Relaxed surfaces of MoCoIr2 (Cmcm)

Miller indices refer to the conventional cell with roughly a = 5.4 Å, b = 9.3 Å, c = 4.3 Å. A slab's termination, or an adsorbate's site, needn't be the most stable one. Unless it was free, the lattice is the bulk crystal's, which may come from another functional.

A (001) slab (8 Co, 16 Ir and 8 Mo atoms), relaxed in RPBE:
32
Lattice="5.4656 0 0 0 9.427 0 0 0 21.0781" pbc="T T F"
Ir 1.339 3.851 7.323
Ir 4.127 3.851 7.323
Ir 1.394 8.565 7.323
Ir 4.071 8.565 7.323
Co 0 1.587 7.367
Mo 2.733 1.592 7.359
Mo 0 6.305 7.359
Co 2.733 6.3 7.367
Ir 1.34 0.817 9.444
Ir 4.126 0.817 9.444
Mo 0 3.095 9.434
Co 2.733 3.169 9.433
Ir 1.393 5.531 9.444
Ir 4.072 5.531 9.444
Mo 2.733 7.808 9.434
Co 0 7.882 9.433
Co 0 1.545 11.645
Mo 2.733 1.619 11.644
Ir 1.393 3.896 11.634
Ir 4.072 3.896 11.634
Mo 0 6.332 11.644
Co 2.733 6.258 11.645
Ir 1.34 8.61 11.634
Ir 4.126 8.61 11.634
Mo 0 3.122 13.719
Co 2.733 3.127 13.711
Co 0 7.84 13.711
Mo 2.733 7.835 13.719
Ir 1.394 0.862 13.755
Ir 4.071 0.862 13.755
Ir 1.339 5.576 13.755
Ir 4.127 5.576 13.755

A (001) slab with H added as an adsorbate (8 Co, 1 H, 16 Ir and 8 Mo atoms), relaxed in RPBE with the first 16 atoms held:
33
Lattice="5.4656 0 0 0 9.427 0 0 0 21.0781" pbc="T T F"
Co 0 1.587 6.117
Mo 2.733 1.592 6.109
Ir 1.339 3.851 6.073
Ir 4.127 3.851 6.073
Mo 0 6.305 6.109
Co 2.733 6.3 6.117
Ir 1.394 8.565 6.073
Ir 4.071 8.565 6.073
Ir 1.34 0.817 8.194
Ir 4.126 0.817 8.194
Mo 0 3.095 8.184
Co 2.733 3.169 8.183
Ir 1.393 5.531 8.194
Ir 4.072 5.531 8.194
Mo 2.733 7.808 8.184
Co 0 7.882 8.183
Co 0 1.546 10.4
Mo 2.733 1.621 10.388
Ir 1.39 3.895 10.38
Ir 4.075 3.895 10.38
Mo 0 6.331 10.4
Co 2.733 6.26 10.393
Ir 1.342 8.606 10.38
Ir 4.124 8.606 10.38
Ir 1.397 0.862 12.499
Ir 4.069 0.862 12.499
Mo 0 3.086 12.469
Co 2.733 3.124 12.459
Ir 1.367 5.583 12.517
Ir 4.098 5.583 12.517
Co 0 7.861 12.459
Mo 2.733 7.851 12.466
H 0 5.037 13.619

A (001) slab with H added as an adsorbate (8 Co, 1 H, 16 Ir and 8 Mo atoms), relaxed in RPBE with the first 16 atoms held:
33
Lattice="5.4656 0 0 0 9.427 0 0 0 21.0781" pbc="T T F"
Co 0 1.587 6.117
Mo 2.733 1.592 6.109
Ir 1.339 3.851 6.073
Ir 4.127 3.851 6.073
Mo 0 6.305 6.109
Co 2.733 6.3 6.117
Ir 1.394 8.565 6.073
Ir 4.071 8.565 6.073
Ir 1.34 0.817 8.194
Ir 4.126 0.817 8.194
Mo 0 3.095 8.184
Co 2.733 3.169 8.183
Ir 1.393 5.531 8.194
Ir 4.072 5.531 8.194
Mo 2.733 7.808 8.184
Co 0 7.882 8.183
Co 0.002 1.552 10.4
Mo 2.733 1.621 10.39
Ir 1.396 3.9 10.38
Ir 4.074 3.896 10.378
Co 2.728 6.26 10.397
Mo 5.465 6.331 10.389
Ir 1.348 8.608 10.391
Ir 4.136 8.612 10.394
Ir 1.393 0.882 12.502
Ir 4.067 0.866 12.502
Mo 0.005 3.126 12.467
Co 2.739 3.138 12.461
Ir 1.33 5.553 12.528
Ir 4.106 5.579 12.488
Co 5.45 7.842 12.472
Mo 2.754 7.867 12.478
H 1.156 6.982 13.571

A (001) slab with OH added as an adsorbate (8 Co, 1 H, 16 Ir, 8 Mo and 1 O atoms), relaxed in RPBE with the first 16 atoms held:
34
Lattice="5.4656 0 0 0 9.427 0 0 0 21.0781" pbc="T T F"
Co 0 1.587 6.117
Mo 2.733 1.592 6.109
Ir 1.339 3.851 6.073
Ir 4.127 3.851 6.073
Mo 0 6.305 6.109
Co 2.733 6.3 6.117
Ir 1.394 8.565 6.073
Ir 4.071 8.565 6.073
Ir 1.34 0.817 8.194
Ir 4.126 0.817 8.194
Mo 0 3.095 8.184
Co 2.733 3.169 8.183
Ir 1.393 5.531 8.194
Ir 4.072 5.531 8.194
Mo 2.733 7.808 8.184
Co 0 7.882 8.183
Co 0 1.567 10.351
Mo 2.733 1.637 10.375
Ir 1.373 3.889 10.41
Ir 4.093 3.889 10.41
Mo 0 6.347 10.364
Co 2.733 6.254 10.384
Ir 1.337 8.619 10.368
Ir 4.128 8.619 10.368
Co 2.733 3.13 12.449
Ir 1.393 0.864 12.476
Ir 4.073 0.864 12.476
Ir 1.345 5.625 12.472
Ir 4.121 5.625 12.472
Co 0 7.877 12.45
Mo 2.733 7.858 12.455
Mo 0 3.097 12.719
O 0 3.349 14.618
H 0 4.252 14.982
